Relaxed crystal structures

SrBiMnFeO6 (R3), relaxed in r2SCAN+U:
{"group": "R3", "cell": {"a": 5.507, "c": 13.349}, "sites": [["Sr", "3a", 0, 0, 0], ["Bi", "3a", 0, 0, 0.4788], ["Mn", "3a", 0, 0, 0.2518], ["Fe", "3a", 0, 0, 0.7533], ["O", "9b", 0.0214, 0.554, 1.0109], ["O", "9b", 0.1139, 0.3425, 0.8399]]}

CeMnTeO6 (P-31c), relaxed in r2SCAN+U:
{"group": "P-31c", "cell": {"a": 5.287, "c": 9.729}, "sites": [["Ce", "2b", 0, 0, 0], ["Mn", "2c", "1/3", "2/3", 0.25], ["Te", "2d", "2/3", "1/3", 0.25], ["O", "12i", 0.0288, 0.3685, 0.6381]]}
